Relaxed structures: Fm-3m BaF2(110) on F-43m InP(110)

1 cell of BaF2(110) on 1 of InP(110), with [1-10] along [1-10]; the film is strained by −4.4% and −4.4% in the plane and +4.2% along its normal. The learned potential PET-MAD placed the film on the substrate, for up to three pairs of terminations. DFT then relaxed up to 6 Å on each side of the interface, with the rest of the substrate held and the rest of the film rigid, and the same atoms of each slab alone.

The strained slab of Fm-3m BaF2(110) alone (9 Ba and 18 F atoms), relaxed in r2SCAN+rVV10:
27
Lattice="4.162 0 0 0 5.886 0 0 0 32" pbc="T T F"
F 0.004 0.631 6.941
Ba 2.083 2.092 7.021
F 0.002 3.55 6.951
Ba 0 5.037 9.136
F 2.082 0.698 9.192
F 2.083 3.49 9.192
F 0.004 0.554 11.449
F 0.003 3.634 11.449
Ba 2.082 2.094 11.471
F 2.083 0.681 13.733
F 2.085 3.507 13.734
Ba 0.003 5.037 13.733
F 0.004 0.564 16
Ba 2.084 2.094 16
F 0.002 3.624 15.999
F 2.083 0.681 18.266
F 2.085 3.507 18.267
Ba 0.003 5.037 18.266
Ba 2.082 2.094 20.528
F 0.003 0.554 20.552
F 0.003 3.634 20.551
F 2.082 0.698 22.808
F 2.083 3.49 22.808
Ba 0 5.037 22.864
Ba 2.083 2.091 24.979
F 0.003 3.549 25.049
F 0.004 0.63 25.059
